Relaxed point defects in KInGe4Se6S4 (I-4)

Each is one defect in a periodic cell, named by the atoms that it adds and removes. Nearby atoms may have rearranged, and its site needn't be the most stable one. Unless it was free, the lattice is the bulk crystal's, which may come from another functional.

S in place of one K atom (Ge12In3K2S13Se18, charge +1), relaxed in r2SCAN+rVV10:
48
Lattice="4.1351 4.1351 7.9334 -8.2702 8.2702 0 -12.4052 -4.1351 7.9334" pbc="T T T"
Se -5.037 2.112 2.646
Se -8.494 8.001 2.68
In -4.178 8.183 3.942
In -4.217 0.199 4.189
Se -12.563 4.022 5.125
Se -3.635 4.227 5.269
Se -6.113 -1.011 5.418
Se -10.506 0.845 5.375
Se -2.033 0.905 5.396
Se -6.057 7.169 5.399
Ge -11.598 2.479 6.617
Ge -3.182 2.443 6.682
Ge -13.222 5.657 6.689
Ge -4.847 5.697 6.699
S -5.159 9.832 7.623
K -16.302 0.203 7.724
S 1.573 4.931 7.724
S -9.882 3.249 7.822
S -6.494 4.727 7.828
S -11.498 6.571 7.754
S -11.681 -1.755 7.961
S -13.164 1.597 7.978
S -18.287 3.135 8.026
S -1.468 3.471 8.024
S -14.898 4.936 7.987
S -3.291 6.717 8.002
K -8.547 -0.12 8.07
S -4.61 1.516 8.071
Ge -5.801 11.531 8.877
Ge -10.711 4.936 9.059
Ge -5.593 3.223 9.179
Ge -13.92 3.313 9.203
Ge -19.223 4.801 9.2
S -1.105 1.868 9.274
Ge -2.57 5.168 9.389
Se -9.031 6.02 10.234
Se -7.16 2.078 10.44
Se -15.535 2.175 10.438
Se -7.491 10.57 10.387
Se -12.313 4.239 10.645
Se -17.794 5.97 10.608
Se -4.069 4.085 10.776
In -8.248 4.09 11.748
Se -8.111 -0.024 13.012
Se -10.204 3.068 13.133
Se -14.607 5.022 13.263
Ge -9.068 1.544 14.464
Ge -15.747 6.587 14.545

S in place of one K atom (Ge12In3K2S13Se18, charge -1), relaxed in r2SCAN+rVV10:
48
Lattice="4.1351 4.1351 7.9334 -8.2702 8.2702 0 -12.4052 -4.1351 7.9334" pbc="T T T"
K -4.216 4.097 0.079
Ge -9.89 7.402 1.231
Se -11.468 6.265 2.502
Se -5.069 1.915 2.692
Se -8.272 8.126 2.79
In -4.042 -0.108 4.044
In -4.125 8.243 4.037
Se -12.622 3.999 5.116
Se -2.008 1.267 5.266
Se -4.061 4.243 5.27
Se -6.112 -1.006 5.367
Se -10.579 0.881 5.379
Se -6.041 7.367 5.503
S -8.941 8.48 6.511
Ge -11.656 2.504 6.643
Ge -13.309 5.65 6.647
Ge -3.304 2.632 6.8
Ge -4.905 5.821 6.795
S -11.562 6.613 7.639
S -9.929 3.298 7.821
S -5.015 9.922 7.812
K -8.289 -0.007 7.932
S -4.971 1.663 7.949
S -11.593 -1.639 8.017
S -13.226 1.627 7.999
S -18.175 3.298 7.996
S -14.976 4.933 7.956
S -6.598 5.02 8.014
S 1.651 4.985 7.98
S -1.631 3.302 8.108
S -3.264 6.687 8.08
Ge -10.767 5.025 8.999
Ge -13.984 3.348 9.208
Ge -5.737 3.35 9.214
Ge -19.102 4.923 9.253
Ge -2.526 4.96 9.305
Se -9.168 6.098 10.29
Se -7.345 2.195 10.45
Se -17.517 6.052 10.527
Se -15.484 2.188 10.554
Se -12.363 4.334 10.596
Se -4.167 4.136 10.776
In -8.404 4.15 11.815
Se -8.179 0.081 13.132
Se -14.56 5.157 13.319
Se -10.268 3.17 13.354
Ge -9.083 1.626 14.649
Ge -15.713 6.698 14.638

S in place of one K atom (Ge12In3K2S13Se18, charge -3), loosely relaxed in r2SCAN+rVV10:
48
Lattice="4.1351 4.1351 7.9334 -8.2702 8.2702 0 -12.4052 -4.1351 7.9334" pbc="T T T"
Se -11.549 6.407 2.575
Se -5.135 2.027 2.711
Se -8.344 8.186 2.725
In -4.173 8.18 3.944
In -4.021 0.078 4.108
Se -12.631 4.029 5.144
Se -10.701 0.825 5.35
Se -3.864 4.221 5.291
Se -6.042 -0.955 5.455
Se -2.04 0.991 5.514
Se -6.036 7.353 5.493
Ge -11.71 2.46 6.647
Ge -13.255 5.661 6.743
Ge -3.16 2.549 6.807
Ge -4.885 5.771 6.758
K -0.083 8.12 7.789
S -5.136 9.919 7.773
S -11.575 -1.644 7.922
K -8.358 0.161 7.861
S -13.404 1.597 7.891
S -10.033 3.141 7.926
S -18.27 3.248 7.939
S -6.544 4.873 7.926
S 1.632 5.021 7.903
S -11.595 6.449 7.948
S -4.807 1.565 7.974
S -15.015 4.943 7.95
S -3.268 6.691 8.054
S -1.566 3.322 8.168
S -7.463 7.933 8.525
Ge -5.843 11.559 9.13
Ge -14.107 3.284 9.179
Ge -5.667 3.252 9.163
Ge -19.149 4.912 9.174
Ge -2.519 4.991 9.318
Ge -10.618 4.891 9.367
Se -8.695 6.638 9.725
Se -15.762 2.12 10.362
Se -7.333 2.242 10.413
Se -17.584 6.031 10.485
Se -12.537 4.033 10.699
Se -4.17 4.151 10.762
In -8.495 4.478 11.453
Se -8.214 0.109 13.049
Se -10.245 3.214 13.229
Se -14.643 5.189 13.221
Ge -9.109 1.691 14.543
Ge -15.835 6.7 14.571

S in place of one K atom (Ge12In3K2S13Se18, charge -2, atomic moments summing to 0.6 μB), loosely relaxed in r2SCAN+rVV10:
48
Lattice="4.1351 4.1351 7.9334 -8.2702 8.2702 0 -12.4052 -4.1351 7.9334" pbc="T T T"
Ge -9.933 7.538 1.197
Se -11.517 6.515 2.544
Se -5.204 2.06 2.686
Se -8.316 8.316 2.72
In -4.201 8.224 3.962
In -4.08 0.142 4.088
Se -12.556 4.072 5.139
Se -10.66 0.837 5.329
Se -3.879 4.188 5.254
Se -6.042 -0.965 5.427
Se -2.072 0.951 5.502
Se -6.081 7.318 5.473
Ge -11.722 2.446 6.623
Ge -13.236 5.676 6.734
Ge -4.929 5.722 6.711
Ge -3.163 2.539 6.787
K -8.351 0.082 7.842
S -6.601 4.721 7.796
K -0.053 8.147 7.831
S -5.084 9.991 7.83
S -11.521 -1.594 7.87
S -13.431 1.598 7.854
S -10.046 3.077 7.926
S -18.24 3.289 7.933
S -14.996 4.962 7.938
S 1.658 5.102 7.872
S -4.781 1.539 7.979
S -11.567 6.433 7.956
S -3.366 6.67 8.031
S -1.568 3.346 8.129
S -7.416 7.812 8.943
Ge -5.672 3.215 9.144
Ge -14.123 3.283 9.157
Ge -19.108 4.97 9.15
Ge -10.698 4.798 9.327
Ge -2.556 4.992 9.28
Se -8.813 6.618 9.991
Se -15.774 2.161 10.385
Se -7.334 2.186 10.388
Se -17.546 6.077 10.475
Se -12.546 3.981 10.704
Se -4.209 4.159 10.729
In -8.407 4.354 11.497
Se -8.221 0.092 13.041
Se -10.212 3.225 13.179
Se -14.659 5.163 13.266
Ge -9.057 1.716 14.52
Ge -15.802 6.725 14.585

S in place of one K atom (Ge12In3K2S13Se18, charge -4, atomic moments summing to 0.7 μB), loosely relaxed in r2SCAN+rVV10:
48
Lattice="4.1351 4.1351 7.9334 -8.2702 8.2702 0 -12.4052 -4.1351 7.9334" pbc="T T T"
Se -5.136 2.013 2.693
Se -11.555 6.341 2.679
Se -8.27 8.011 2.765
In -4.099 8.119 3.919
In -4.07 0.057 4.132
Se -12.613 3.992 5.145
Se -3.893 4.264 5.267
Se -6.097 -0.978 5.435
Se -10.637 0.799 5.412
Se -2.061 1.075 5.421
Se -6.021 7.335 5.427
Ge -11.583 2.492 6.671
Ge -13.247 5.651 6.715
Ge -3.168 2.592 6.77
Ge -4.916 5.786 6.77
S -11.611 6.581 7.815
K -0.11 8.151 7.826
S -5.16 9.825 7.828
K -8.423 0.161 7.934
S -13.255 1.611 7.939
S -4.82 1.604 7.91
S -18.249 3.219 7.904
S -9.914 3.252 7.895
S -15.004 4.886 7.897
S -6.578 4.908 7.947
S -11.635 -1.715 7.983
S 1.607 4.922 8.045
S -1.553 3.358 8.11
S -3.296 6.714 8.063
S -7.659 8.069 8.209
Ge -14.013 3.31 9.185
Ge -5.688 3.256 9.155
Ge -19.153 4.828 9.18
Ge -5.846 11.448 9.21
Ge -2.528 4.993 9.293
Ge -10.536 5.093 9.301
Se -8.663 6.896 9.699
Se -15.684 2.085 10.318
Se -7.268 2.205 10.449
Se -17.576 5.952 10.473
Se -4.156 4.135 10.735
Se -12.543 4.204 10.698
In -8.581 4.518 11.524
Se -8.31 0.054 13.094
Se -14.613 5.17 13.204
Se -10.321 3.133 13.387
Ge -9.19 1.601 14.636
Ge -15.862 6.631 14.59

S in place of one In atom (Ge12In2K3S13Se18, charge +1), relaxed in r2SCAN+rVV10:
48
Lattice="4.1351 4.1351 7.9334 -8.2702 8.2702 0 -12.4052 -4.1351 7.9334" pbc="T T T"
Ge -9.839 7.563 1.33
Se -5.124 1.785 2.62
Se -11.437 6.444 2.688
Se -8.227 8.337 2.833
S -4.127 -0.014 3.967
Se -12.313 4.108 5.116
Se -4.11 4.178 5.15
Se -5.951 -1.004 5.224
Se -2.24 0.988 5.281
Se -10.459 0.94 5.385
Se -6.057 7.321 5.432
Ge -3.39 2.53 6.643
Ge -13.099 5.708 6.624
Ge -11.56 2.525 6.682
Ge -4.925 5.739 6.707
S -5.033 1.606 7.848
S -14.855 5.05 7.838
S -11.482 6.651 7.848
S -11.592 -1.626 7.925
K -16.469 0.095 7.87
S -13.243 1.683 7.904
S -1.662 3.179 7.923
K -8.227 8.173 7.932
K -8.376 0.032 7.99
S -18.22 3.303 7.968
S -9.896 3.292 7.964
S -6.615 4.963 7.951
S 1.613 5.036 8.041
S -3.24 6.562 7.97
S -5.031 9.945 8.049
Ge -14.001 3.393 9.134
Ge -5.772 3.27 9.164
Ge -2.564 4.809 9.183
Ge -19.069 4.981 9.191
Ge -10.795 4.964 9.171
Se -15.582 2.258 10.411
Se -7.317 2.148 10.49
Se -17.473 6.105 10.455
Se -9.236 6.076 10.488
Se -4.153 4.011 10.695
Se -12.452 4.256 10.67
In -8.285 4.11 11.905
In -16.544 4.156 11.896
Se -8.382 -0.042 13.151
Se -10.246 3.139 13.308
Se -14.655 5.079 13.41
Ge -9.119 1.604 14.646
Ge -15.787 6.671 14.675

Se in place of one K atom (Ge12In3K2S12Se19, charge +1), relaxed in r2SCAN+rVV10:
48
Lattice="4.1351 4.1351 7.9334 -8.2702 8.2702 0 -12.4052 -4.1351 7.9334" pbc="T T T"
Se -11.563 6.381 2.505
Se -5.002 2.091 2.595
Se -8.491 8.006 2.676
In -4.195 8.194 3.95
In -4.185 0.176 4.149
Se -12.568 4.044 5.128
Se -3.696 4.191 5.226
Se -6.097 -0.966 5.43
Se -10.517 0.847 5.391
Se -2.024 0.905 5.385
Se -6.076 7.161 5.397
Ge -11.609 2.492 6.617
Ge -3.172 2.448 6.661
Ge -13.218 5.688 6.69
Ge -4.862 5.675 6.677
S -5.144 9.819 7.635
K -16.298 0.213 7.718
S 1.563 4.911 7.729
S -9.89 3.247 7.829
S -6.494 4.683 7.812
S -11.48 6.582 7.754
S -3.279 6.706 7.94
S -11.695 -1.75 7.955
S -13.183 1.621 7.973
S -18.281 3.154 8.014
S -1.49 3.461 8.007
S -14.896 4.973 7.99
K -8.536 -0.085 8.095
S -4.532 1.512 8.131
Ge -5.805 11.514 8.884
Ge -10.71 4.942 9.06
Ge -5.56 3.226 9.195
Ge -13.927 3.341 9.202
Ge -19.227 4.811 9.195
Ge -2.561 5.178 9.351
Se -9.491 9.993 9.368
Se -9.014 6.009 10.233
Se -15.541 2.199 10.433
Se -7.123 2.078 10.46
Se -12.315 4.256 10.646
Se -17.806 5.982 10.611
Se -4.079 4.179 10.78
In -8.247 4.076 11.759
Se -8.128 -0.031 13.013
Se -10.214 3.057 13.13
Se -14.611 5.027 13.259
Ge -9.081 1.533 14.47
Ge -15.746 6.589 14.548

Se in place of one K atom (Ge12In3K2S12Se19, charge -1), relaxed in r2SCAN+rVV10:
48
Lattice="4.1351 4.1351 7.9334 -8.2702 8.2702 0 -12.4052 -4.1351 7.9334" pbc="T T T"
Ge -9.732 7.501 1.219
Se -5.205 1.992 2.595
Se -11.119 6.263 2.758
Se -8.112 8.236 2.751
In -4.21 0.044 3.987
In -4.13 8.26 3.981
Se -12.6 4.012 5.056
Se -3.935 4.123 5.242
Se -6.176 -1.071 5.292
Se -10.596 0.861 5.317
Se -2.199 0.86 5.434
Se -6.048 7.328 5.425
Ge -11.707 2.462 6.579
Ge -13.287 5.648 6.601
Ge -4.936 5.715 6.669
Ge -3.221 2.471 6.77
S -11.588 6.544 7.733
K -8.269 0.042 7.81
S -9.995 3.198 7.81
S -18.116 3.369 7.849
S -6.65 4.876 7.83
S -4.98 9.959 7.813
S -11.539 -1.591 7.94
S -13.335 1.593 7.879
S -14.953 4.943 7.92
S -3.337 6.67 7.93
K -0.122 8.278 7.933
S -4.915 1.581 7.952
S 1.696 5.056 8.041
S -1.623 3.266 8.135
Ge -10.842 4.888 9.038
Ge -14.043 3.292 9.143
Ge -5.759 3.288 9.125
Ge -18.987 4.985 9.149
Ge -2.601 4.978 9.19
Se -7.98 8.873 9.329
Se -9.218 5.986 10.268
Se -7.337 2.119 10.388
Se -17.402 6.101 10.432
Se -15.593 2.175 10.472
Se -12.417 4.121 10.614
Se -4.265 4.23 10.675
In -8.391 4.064 11.762
Se -8.276 0.096 13.087
Se -10.279 3.177 13.332
Se -14.573 5.2 13.254
Ge -9.074 1.665 14.632
Ge -15.715 6.747 14.583

Se in place of one K atom (Ge12In3K2S12Se19, charge -3), loosely relaxed in r2SCAN+rVV10:
48
Lattice="4.1351 4.1351 7.9334 -8.2702 8.2702 0 -12.4052 -4.1351 7.9334" pbc="T T T"
K -3.982 4.218 0.315
Ge -9.871 7.282 1.419
Se -5.233 1.851 2.671
Se -11.44 6.15 2.695
Se -8.226 8.015 2.959
In -4.164 -0.13 4.05
In -4.018 8.271 4.149
Se -2.19 1.187 5.119
Se -12.868 3.632 5.084
Se -6.237 -1.254 5.175
Se -4.016 4.188 5.262
Se -6.02 7.397 5.506
Se -10.584 0.633 5.583
Ge -13.33 5.487 6.525
Ge -11.58 2.404 6.645
Ge -3.262 2.491 6.728
Ge -4.969 5.737 6.746
S -11.515 6.696 7.165
S -9.873 3.453 7.642
Se -9.013 8.022 7.657
S -6.673 4.826 7.841
K -8.152 -0.053 7.871
S -4.912 1.518 7.899
S -14.995 4.842 7.942
S -3.348 6.642 8.015
S -4.926 9.851 7.965
S -1.676 3.216 8.134
S -11.652 -1.68 8.235
S -18.132 3.307 8.17
S 1.635 4.823 8.184
S -13.013 1.675 8.253
Ge -10.656 5.301 8.689
Ge -5.827 3.184 9.126
Ge -2.644 4.904 9.241
Ge -13.821 3.481 9.288
Ge -19.098 4.906 9.439
Se -9.021 6.714 9.618
Se -7.414 2.096 10.369
Se -12.175 4.724 10.444
Se -4.357 4.185 10.681
Se -17.481 6.069 10.653
Se -15.193 2.272 10.755
In -8.662 4.425 11.673
Se -8.127 0.127 13.33
Se -14.476 5.212 13.458
Se -10.35 3.138 13.637
Ge -9.167 1.616 14.848
Ge -15.665 6.716 14.793

Se in place of one K atom (Ge12In3K2S12Se19, charge -2, atomic moments summing to 0.6 μB), loosely relaxed in r2SCAN+rVV10:
48
Lattice="4.1351 4.1351 7.9334 -8.2702 8.2702 0 -12.4052 -4.1351 7.9334" pbc="T T T"
K -3.998 4.1 0.213
Ge -9.867 7.373 1.358
Se -5.242 1.91 2.627
Se -11.491 6.272 2.591
Se -8.266 8.116 2.929
In -4.171 -0.051 3.994
In -4.04 8.275 4.151
Se -12.741 3.729 5.073
Se -6.233 -1.198 5.16
Se -4.173 4.194 5.238
Se -2.221 1.101 5.262
Se -10.556 0.722 5.521
Se -6.052 7.406 5.487
Ge -13.378 5.518 6.486
Ge -11.589 2.423 6.672
Ge -3.315 2.552 6.703
Ge -5.055 5.75 6.772
S -11.652 6.623 7.329
S -9.883 3.427 7.72
K -8.189 -0.121 7.894
S -4.926 1.54 7.899
S -14.972 4.859 7.926
S -6.737 4.863 7.94
Se -8.481 7.8 7.947
S -1.668 3.297 8.021
S -3.399 6.646 8.002
S -4.939 9.887 7.964
S 1.674 4.919 8.074
S -11.575 -1.648 8.175
S -13.079 1.635 8.186
S -18.13 3.276 8.197
Ge -10.774 5.191 8.807
Ge -5.804 3.202 9.126
Ge -2.643 4.924 9.212
Ge -13.865 3.421 9.27
Ge -19.083 4.924 9.411
Se -9.201 6.679 9.823
Se -7.389 2.113 10.409
Se -12.255 4.579 10.56
Se -17.472 6.071 10.645
Se -15.295 2.259 10.701
Se -4.292 4.125 10.684
In -8.48 4.325 11.655
Se -8.059 0.099 13.273
Se -10.209 3.17 13.505
Se -14.492 5.161 13.485
Ge -9.06 1.625 14.77
Ge -15.652 6.71 14.799

Se in place of one In atom (Ge12In2K3S12Se19, charge +1), relaxed in r2SCAN+rVV10:
48
Lattice="4.1351 4.1351 7.9334 -8.2702 8.2702 0 -12.4052 -4.1351 7.9334" pbc="T T T"
Ge -9.827 7.505 1.271
Se -5.14 1.901 2.591
Se -11.396 6.351 2.622
Se -8.24 8.289 2.794
Se -4.134 -0.007 3.975
Se -12.387 4.115 5.146
Se -4.097 4.173 5.163
Se -6.053 -1.013 5.322
Se -2.188 1.027 5.32
Se -10.461 0.957 5.384
Se -6.074 7.308 5.4
Ge -11.58 2.528 6.681
Ge -3.356 2.562 6.682
Ge -13.164 5.696 6.679
Ge -4.942 5.744 6.693
S -11.595 -1.634 7.928
K -16.477 0.091 7.861
S -4.979 1.622 7.896
S -13.237 1.654 7.918
S -9.905 3.309 7.94
S -14.886 5.008 7.915
S -6.627 4.955 7.934
S -11.539 6.644 7.889
S -3.273 6.615 7.943
K -8.223 8.168 7.935
K -8.375 0.033 7.999
S -18.192 3.299 7.954
S -1.642 3.252 7.95
S 1.622 4.985 7.992
S -4.994 9.914 7.972
Ge -13.999 3.343 9.169
Ge -5.757 3.297 9.176
Ge -2.575 4.892 9.177
Ge -19.07 4.964 9.179
Ge -10.803 4.955 9.179
Se -15.583 2.215 10.444
Se -7.297 2.164 10.492
Se -17.504 6.096 10.471
Se -9.236 6.073 10.481
Se -4.157 4.099 10.699
Se -12.424 4.188 10.687
In -16.541 4.148 11.89
In -8.282 4.118 11.907
Se -8.32 -0.021 13.121
Se -10.238 3.138 13.309
Se -14.62 5.093 13.353
Ge -9.104 1.594 14.628
Ge -15.746 6.673 14.637

K in place of one S atom (Ge12In3K4S11Se18, charge +1), relaxed in r2SCAN+rVV10:
48
Lattice="4.1351 4.1351 7.9334 -8.2702 8.2702 0 -12.4052 -4.1351 7.9334" pbc="T T T"
Ge -9.988 7.498 1.229
Se -5.177 1.964 2.549
Se -11.527 6.35 2.555
Se -8.411 8.28 2.797
K -8.154 4.752 3.268
In -4.242 0.011 4.03
In -4.199 8.184 4.058
Se -4.258 4.119 5.231
Se -12.213 4.072 5.31
Se -6.141 -1.073 5.405
Se -2.274 1.005 5.393
Se -6.228 7.231 5.432
Se -10.241 1.181 5.743
Ge -3.414 2.525 6.739
Ge -13.21 5.678 6.706
Ge -5.082 5.69 6.762
Ge -11.367 2.791 7.118
K -16.318 0.031 7.943
S -14.897 4.854 7.949
S 1.587 4.992 7.891
S -11.55 -1.697 7.99
S -4.991 1.588 8.037
S -1.722 3.334 7.963
S -6.734 4.892 8.021
S -11.557 6.538 7.959
S -3.444 6.633 7.987
K -8.554 8.31 8.008
S -5.052 9.892 7.992
K -8.04 -0.295 8.131
S -13.044 1.666 8.114
S -18.236 3.158 8.124
Ge -10.822 4.694 9.058
Ge -2.632 4.95 9.224
Ge -13.98 3.3 9.316
Ge -5.792 3.275 9.279
Ge -19.114 4.887 9.265
Se -9.206 5.894 10.357
Se -15.564 2.139 10.577
Se -7.369 2.254 10.627
Se -17.596 6.008 10.62
Se -12.373 4.184 10.766
Se -4.209 4.169 10.776
In -8.061 4.322 12.126
Se -8.223 -0.047 13.171
Se -10.078 3.246 13.385
Se -14.665 4.985 13.447
Ge -9.047 1.591 14.642
Ge -15.749 6.614 14.702

K in place of one S atom (Ge12In3K4S11Se18, charge +2, atomic moments summing to 0.7 μB), relaxed in r2SCAN+rVV10:
48
Lattice="4.1351 4.1351 7.9334 -8.2702 8.2702 0 -12.4052 -4.1351 7.9334" pbc="T T T"
Ge -9.986 7.506 1.29
Se -5.206 2.009 2.584
Se -11.553 6.374 2.591
Se -8.438 8.315 2.869
K -7.548 4.932 3.058
In -4.236 0.046 4.046
In -4.194 8.291 4.16
Se -12.487 3.991 5.218
Se -2.265 1.172 5.304
Se -4.387 4.228 5.298
Se -6.153 -1 5.437
Se -6.271 7.347 5.528
Se -10.336 1.136 5.631
Ge -3.419 2.609 6.716
Ge -13.275 5.668 6.671
Ge -11.565 2.682 6.942
Ge -5.166 5.791 6.861
S -11.474 6.432 7.786
S -1.734 3.478 7.907
S 1.586 4.977 7.912
K -16.205 -0.011 8.015
S -4.914 1.542 8
S -6.816 4.698 7.998
S -14.901 4.936 8.043
K -8.635 8.564 7.969
S -11.579 -1.67 8.051
K -8.205 -0.33 8.102
S -13.172 1.638 8.113
S -3.576 6.701 8.131
S -5.025 9.915 8.05
S -18.226 3.178 8.275
Ge -10.838 4.506 8.78
Ge -5.741 3.149 9.303
Ge -13.986 3.335 9.34
Ge -2.66 4.997 9.266
Ge -19.132 4.937 9.361
Se -8.941 5.546 9.932
Se -7.264 2.034 10.64
Se -15.533 2.229 10.689
Se -12.202 4.124 10.671
Se -17.649 6.093 10.729
Se -4.212 4.12 10.79
In -8.052 4.079 12.084
Se -8.131 -0.042 13.239
Se -10.102 3.171 13.358
Se -14.619 4.998 13.545
Ge -9.039 1.566 14.685
Ge -15.695 6.634 14.801

K in place of one Se atom (Ge12In3K4S12Se17, charge +1), relaxed in r2SCAN+rVV10:
48
Lattice="4.1351 4.1351 7.9334 -8.2702 8.2702 0 -12.4052 -4.1351 7.9334" pbc="T T T"
Ge -9.422 7.739 1.147
Se -5.052 2.12 2.652
Se -10.668 6.676 2.847
In -4.403 8.263 3.841
In -3.871 0.238 4.017
Se -12.317 4.148 5.085
Se -5.878 -0.848 5.259
Se -3.868 4.363 5.254
K -8.813 4.929 5.28
Se -10.496 0.938 5.38
Se -1.917 1.198 5.434
Se -6.168 7.312 5.531
Ge -13.142 5.802 6.568
Ge -11.646 2.506 6.652
Ge -3.096 2.712 6.75
Ge -4.888 5.814 6.787
S -11.686 -1.717 7.729
S -11.401 6.614 7.734
S -13.342 1.686 7.849
S -18.307 3.304 7.803
S -14.898 5.069 7.758
S -4.745 1.698 7.873
S 1.641 5.002 7.937
S -4.969 10.004 7.873
S -9.947 3.216 7.95
S -6.563 4.923 7.971
S -1.482 3.524 8.07
S -3.355 6.777 8.126
K -8.617 -0.338 8.223
K -8.08 8.804 8.259
Ge -19.565 4.743 9.002
Ge -14.088 3.42 9.064
Ge -10.804 4.957 9.117
Ge -5.618 3.277 9.186
Ge -2.494 5.083 9.329
Se -15.755 2.306 10.254
Se -7.192 2.117 10.445
Se -9.208 6.059 10.393
Se -12.51 4.28 10.578
Se -18.396 5.871 10.692
Se -4.092 4.137 10.761
In -8.25 4.083 11.79
Se -8.471 -0.049 12.915
Se -10.305 3.189 13.116
Se -14.772 5.063 13.087
Ge -9.228 1.607 14.42
Ge -15.803 6.663 14.413
K -12.534 4.083 15.681

K in place of one Se atom (Ge12In3K4S12Se17, charge -3), relaxed in r2SCAN+rVV10:
48
Lattice="4.1351 4.1351 7.9334 -8.2702 8.2702 0 -12.4052 -4.1351 7.9334" pbc="T T T"
Ge -9.606 7.664 1.764
Se -5.222 2.065 2.76
In -4.29 -0.191 3.639
In -4.267 8.271 3.915
Se -4.729 3.89 4.583
Se -12.483 4.081 5.012
Se -10.523 0.98 5.095
Se -6.221 -1.084 5.246
Se -2.384 0.7 5.156
Se -6.165 7.446 5.413
Ge -3.604 2.489 6.1
K 0.912 2.371 6.405
Ge -11.677 2.463 6.516
Ge -13.289 5.696 6.541
Ge -4.769 5.745 6.555
S -2.001 3.563 7.159
S -5.145 1.626 7.567
S -11.39 -1.66 7.71
S -9.955 3.217 7.743
S -18.017 3.329 7.735
S -11.577 6.575 7.696
K -8.392 -0.199 7.787
S -13.291 1.574 7.808
S -14.936 4.9 7.833
S -6.657 5.055 7.869
K -0.351 8.215 8.03
S 1.786 5.118 8.148
S -3.414 6.878 8.174
S -4.786 10.043 8.205
Ge -5.794 3.303 8.912
Ge -10.825 4.903 8.968
Ge -2.435 4.986 8.986
Ge -14.051 3.258 9.1
Ge -19.32 4.748 9.152
Se -7.696 10.42 9.94
K -5.884 7.312 10.11
Se -7.347 2.081 10.238
Se -9.287 5.984 10.341
Se -4.153 3.968 10.44
Se -17.607 6.013 10.357
Se -15.532 2.128 10.503
Se -12.392 4.116 10.535
In -8.359 3.952 11.7
Se -8.479 -0.141 13.175
Se -10.236 3.094 13.249
Se -14.646 5.06 13.217
Ge -9.049 1.629 14.666
Ge -15.652 6.614 14.671

K in place of one Se atom (Ge12In3K4S12Se17, charge -2, atomic moments summing to 0.6 μB), loosely relaxed in r2SCAN+rVV10:
48
Lattice="4.1351 4.1351 7.9334 -8.2702 8.2702 0 -12.4052 -4.1351 7.9334" pbc="T T T"
Ge -9.502 7.681 1.794
Se -5.256 1.913 2.488
In -4.258 -0.212 3.658
In -4.248 8.254 3.879
Se -4.66 3.97 4.707
Se -12.501 4.075 5.015
Se -2.359 0.856 5.119
Se -10.534 0.98 5.114
Se -6.185 -1.026 5.279
Se -6.226 7.394 5.32
Ge -3.583 2.53 6.222
K 0.983 2.389 6.445
Ge -11.676 2.471 6.523
Ge -13.282 5.698 6.543
Ge -5.029 5.697 6.51
S -1.925 3.485 7.398
S -5.131 1.625 7.631
S -11.362 -1.66 7.664
S -9.947 3.228 7.735
S -17.982 3.336 7.696
S -11.574 6.587 7.689
K -8.407 -0.249 7.841
S -13.268 1.563 7.827
S -14.933 4.892 7.825
S -6.782 5.004 7.883
S -3.487 6.819 7.943
K -0.158 8.291 7.916
S 1.846 5.111 8.19
S -4.727 10.04 8.238
Ge -5.855 3.277 8.949
Ge -2.636 5.013 8.935
Ge -10.81 4.916 8.958
Ge -14.024 3.265 9.092
Ge -19.317 4.744 9.085
Se -7.616 10.404 9.998
K -5.921 7.378 10.114
Se -7.341 2.07 10.315
Se -9.28 5.996 10.339
Se -17.682 5.994 10.398
Se -15.513 2.133 10.481
Se -4.199 4.029 10.451
Se -12.382 4.144 10.526
In -8.386 3.981 11.733
Se -8.49 -0.164 13.175
Se -10.255 3.066 13.247
Se -14.662 5.027 13.218
Ge -9.037 1.62 14.659
Ge -15.63 6.611 14.662

Ge in place of one S atom (Ge13In3K3S11Se18, charge -2), loosely relaxed in r2SCAN+rVV10:
48
Lattice="4.1351 4.1351 7.9334 -8.2702 8.2702 0 -12.4052 -4.1351 7.9334" pbc="T T T"
Ge -9.93 7.467 1.193
Se -5.264 1.957 2.591
Se -8.324 8.193 2.755
In -4.178 0.025 3.926
In -4.128 8.151 3.956
Se -3.848 4.126 5.006
Se -12.035 4.234 5.184
Se -6.026 -1.067 5.377
Se -6.01 7.154 5.351
Se -2.255 0.826 5.481
Se -10.302 0.965 5.474
Ge -3.371 2.54 6.63
Ge -4.892 5.518 6.742
Ge -13.037 5.713 6.693
Ge -11.145 2.719 6.821
S -2.901 6.63 7.46
S -7.834 4.35 7.664
S -5.167 1.786 7.787
S -14.788 4.874 7.831
S -5.065 9.932 7.825
K -8.109 -0.269 7.929
S -12.93 1.723 7.947
S -18.248 3.283 7.937
S 1.597 5.03 7.945
K -8.316 7.772 7.882
K -0.088 8.263 7.932
S -11.59 -1.625 7.994
S -1.811 3.137 8.145
S -11.538 6.65 8.091
Ge -9.455 2.972 8.639
Ge -6.066 3.568 8.848
Ge -2.598 5.079 8.995
Ge -13.864 3.311 9.176
Ge -19.121 4.922 9.209
Ge -10.737 4.942 9.425
Se -15.542 2.172 10.344
Se -4.567 4.762 10.277
Se -7.388 10.485 10.379
Se -17.509 6.008 10.471
Se -7.086 2.321 10.659
Se -12.538 4.277 10.841
Se -9.412 6.296 10.848
In -8.149 4.314 11.972
Se -8.305 0.107 13.098
Se -14.632 5.252 13.209
Se -10.154 3.314 13.393
Ge -9.106 1.682 14.644
Ge -15.804 6.719 14.573
